Relaxed crystal structures

CsI3 (Pnma), relaxed in PBE:
{"group": "Pnma", "cell": {"a": 11.28, "b": 7.245, "c": 10.483}, "sites": [["Cs", "4c", 0.1808, 0.25, 0.0296], ["I", "4c", 0.1327, 0.25, 0.5561], ["I", "4c", 0.3353, 0.25, 0.3677], ["I", "4c", 0.4381, 0.25, 0.7626]]}

Cs2ThI6 (Fm-3m), relaxed in PBE:
{"group": "Fm-3m", "cell": {"a": 12.36}, "sites": [["Cs", "8c", 0.25, 0.25, 0.25], ["Th", "4a", 0, 0, 0], ["I", "24e", 0.2489, 0, 0]]}

Cs3Lu2I9 (P-3m1), relaxed in PBE:
{"group": "P-3m1", "cell": {"a": 8.538, "c": 10.644}, "sites": [["Cs", "1a", 0, 0, 0], ["Cs", "2d", "1/3", "2/3", 0.6443], ["Lu", "2d", "1/3", "2/3", 0.1797], ["I", "3e", 0.5, 0, 0], ["I", "6i", 0.1676, 0.8324, 0.3234]]}

Cs3AcI6 (P21/c), relaxed in PBE:
{"group": "P2_1/n", "cell": {"a": 9.207, "b": 9.854, "c": 13.206, "beta": 90.97}, "sites": [["Ac", "2a", 0, 0, 0], ["Cs", "2d", 0, 0, 0.5], ["Cs", "4e", 0.5322, 0.9209, 0.2457], ["I", "4e", 0.1333, 0.056, 0.228], ["I", "4e", 0.7146, 0.1787, 0.0597], ["I", "4e", 0.167, 0.2758, 0.9232]]}

CsRaI3 (Pnma), relaxed in PBE:
{"group": "Pnma", "cell": {"a": 9.757, "b": 13.246, "c": 9.226}, "sites": [["Cs", "4c", 0.0757, 0.25, 0.9703], ["Ra", "4b", 0, 0, 0.5], ["I", "4c", 0.4508, 0.25, 0.1265], ["I", "8d", 0.2991, 0.0665, 0.6959]]}

Cs3AcI6 (R-3c), relaxed in PBE:
{"group": "R-3c", "cell": {"a": 15.097, "c": 18.399}, "sites": [["Ac", "6b", 0, 0, 0], ["Cs", "18e", 0.3704, 0, 0.25], ["I", "36f", 0.192, 0.0297, 0.1002]]}

CsAcI4 (P2/c), relaxed in PBE:
{"group": "P2/c", "cell": {"a": 8.826, "b": 9.626, "c": 8.714, "beta": 95.98}, "sites": [["Ac", "2e", 0, 0.1528, 0.25], ["Cs", "2f", 0.5, 0.6865, 0.25], ["I", "4g", 0.2104, 0.085, 0.9631], ["I", "4g", 0.2434, 0.3801, 0.3747]]}

Cs2HgI4 (P21/m), relaxed in PBE:
{"group": "P2_1/m", "cell": {"a": 8.248, "b": 8.613, "c": 10.743, "beta": 95.15}, "sites": [["Cs", "2e", 0.2463, 0.25, 0.5822], ["Cs", "2e", 0.8127, 0.25, 0.0378], ["Hg", "2e", 0.3146, 0.25, 0.2105], ["I", "2e", 0.3374, 0.25, 0.9481], ["I", "2e", 0.6116, 0.25, 0.3612], ["I", "4f", 0.1181, 0.5095, 0.2713]]}

Cs3AcI6 (R-3), relaxed in PBE:
{"group": "R-3", "cell": {"a": 15.634, "c": 18.501}, "sites": [["Ac", "3a", 0, 0, 0], ["Ac", "3b", 0, 0, 0.5], ["Cs", "18f", 0.0497, 0.2722, 0.2009], ["I", "18f", 0.0217, 0.1857, 0.4023], ["I", "18f", 0.1842, 0.1513, 0.1037]]}
